Relaxed point defects in AlGa2InAs4 (I-42m)

Each is one defect in a periodic cell, named by the atoms that it adds and removes. Nearby atoms may have rearranged, and its site needn't be the most stable one. Unless it was free, the lattice is the bulk crystal's, which may come from another functional.

One interstitial H atom (Al6As24Ga12HIn6, charge +1), relaxed in HSE06:
49
Lattice="2.8875 -8.6626 -5.7821 2.8875 8.6626 -5.7821 8.6626 -2.8875 5.7821" pbc="T T T"
Ga 5.776 -2.855 -8.693
Ga 5.696 2.919 -8.557
Ga 8.692 -0.092 -8.546
As 4.196 -4.208 -7.326
As 7.268 -1.562 -7.201
As 4.223 1.499 -7.208
In 6.068 -5.462 -6.117
Al 8.67 2.885 -5.757
Al 2.871 -2.879 -5.745
Al 8.702 -2.883 -5.728
In 5.774 0.003 -5.736
In 11.551 0.002 -5.737
In 5.775 5.776 -5.745
H 5.164 -6.47 -4.588
As 13.07 -4.217 -4.271
As 4.249 -1.515 -4.26
As 7.309 1.509 -4.265
As 4.258 4.258 -4.253
As 7.319 -4.235 -4.215
As 10.044 -1.503 -4.231
As 4.108 -7.45 -4.05
Ga 8.67 -5.818 -2.865
Ga 5.74 -2.879 -2.86
Ga 11.538 -2.89 -2.852
Ga 2.855 -0.008 -2.9
Ga 5.816 2.895 -2.901
Ga 11.54 2.887 -2.87
Ga 8.662 5.769 -2.876
Ga 8.658 0.002 -2.85
As 10.158 -10.16 -1.484
As 7.148 -7.159 -1.46
As 4.398 -4.408 -1.457
As 10.161 -4.419 -1.475
As 1.384 -1.385 -1.482
As 7.131 -1.378 -1.474
As 4.441 1.326 -1.537
As 10.176 1.376 -1.468
As 7.151 4.409 -1.469
In 8.645 -2.898 0.013
Al 5.779 -0.006 0.035
Al 11.53 0.008 0.038
In 8.676 2.902 0.018
As 10.174 -7.147 1.534
As 7.145 -4.406 1.526
As 4.398 -1.372 1.531
As 10.157 -1.379 1.509
As 7.156 1.377 1.506
Ga 8.641 -0.025 2.879
Al 8.648 -2.896 5.728

One interstitial H atom (Al6As24Ga12HIn6, atomic moments summing to 0.5 μB), relaxed in HSE06:
49
Lattice="2.8875 -8.6626 -5.7821 2.8875 8.6626 -5.7821 8.6626 -2.8875 5.7821" pbc="T T T"
Ga 5.768 -2.878 -8.687
Ga 8.687 -0.02 -8.633
Ga 5.758 2.906 -8.637
As 4.248 -4.258 -7.296
As 7.282 -1.525 -7.269
As 4.251 1.51 -7.267
In 5.746 -5.792 -5.791
Al 8.654 -2.904 -5.785
In 5.769 -0.006 -5.773
In 11.541 -0.013 -5.761
Al 8.659 2.876 -5.778
In 5.771 5.765 -5.762
As 7.279 -4.269 -4.285
As 13.094 -4.228 -4.307
As 4.25 -1.532 -4.288
As 10.022 -1.535 -4.275
As 7.283 1.511 -4.276
As 4.248 4.246 -4.274
As 4.269 -7.289 -4.201
Ga 8.658 -5.78 -2.902
Ga 5.767 -2.896 -2.898
Ga 11.561 -2.896 -2.899
Ga 2.874 -0.019 -2.895
Ga 8.654 -0.011 -2.89
Ga 5.765 2.878 -2.885
Ga 11.534 2.861 -2.896
Ga 8.644 5.753 -2.907
As 10.137 -10.18 -1.513
As 7.159 -7.148 -1.481
As 4.404 -4.402 -1.478
As 10.174 -4.408 -1.507
As 1.376 -1.415 -1.51
As 7.138 -1.383 -1.5
As 4.386 1.358 -1.499
As 10.164 1.358 -1.492
As 7.141 4.392 -1.498
H 1.178 1.274 -0.909
Al 0.061 0.055 -0.054
Al 11.543 -5.783 -0.014
In 8.66 -2.893 -0.003
Al 5.773 0 -0.011
Al 11.536 -0.011 0.006
In 8.677 2.903 0.006
As 10.178 -7.153 1.501
As 7.145 -4.416 1.499
As 4.403 -1.369 1.501
As 10.163 -1.378 1.51
As 7.142 1.379 1.485
Ga 8.64 -0.002 2.887

One interstitial H atom (Al6As24Ga12HIn6, charge -1), relaxed in HSE06:
49
Lattice="2.8875 -8.6626 -5.7821 2.8875 8.6626 -5.7821 8.6626 -2.8875 5.7821" pbc="T T T"
Ga 5.72 -2.83 -8.716
Ga 8.677 -0.012 -8.58
Ga 5.764 2.888 -8.581
As 4.234 -4.235 -7.304
As 7.277 -1.549 -7.25
As 4.225 1.497 -7.243
In 5.64 -5.879 -5.824
Al 8.638 -2.923 -5.755
In 5.764 -0.021 -5.768
Al 8.66 2.873 -5.762
In 11.533 -0.027 -5.741
In 5.755 5.754 -5.741
As 13.2 -4.119 -4.406
As 7.235 -4.317 -4.318
As 4.243 -1.533 -4.276
As 10.019 -1.549 -4.252
As 7.276 1.5 -4.267
As 4.228 4.244 -4.249
As 4.27 -7.288 -4.098
Ga 8.647 -5.774 -2.913
Ga 5.771 -2.916 -2.913
Ga 11.604 -2.937 -2.932
Ga 2.842 -0.034 -2.863
Ga 8.642 -0.028 -2.869
Ga 11.529 2.819 -2.894
Ga 5.755 2.867 -2.866
Ga 8.606 5.756 -2.905
As 10.078 -10.178 -1.531
As 7.171 -7.144 -1.452
As 10.178 -4.412 -1.511
As 1.37 -1.483 -1.526
As 7.119 -1.399 -1.486
As 4.386 1.342 -1.491
As 10.142 1.349 -1.471
As 7.13 4.381 -1.482
As 4.407 -4.394 -1.449
H 1.345 1.354 -1.185
Al 0.322 0.321 -0.266
Al 11.539 -5.787 -0.004
In 8.659 -2.907 -0.002
Al 5.773 0.006 0.006
Al 11.517 -0.022 0.029
In 8.711 2.951 0.054
As 10.192 -7.187 1.512
As 7.14 -4.421 1.516
As 4.373 -1.355 1.506
As 10.139 -1.39 1.523
As 7.154 1.392 1.488
Ga 8.619 -0.015 2.916
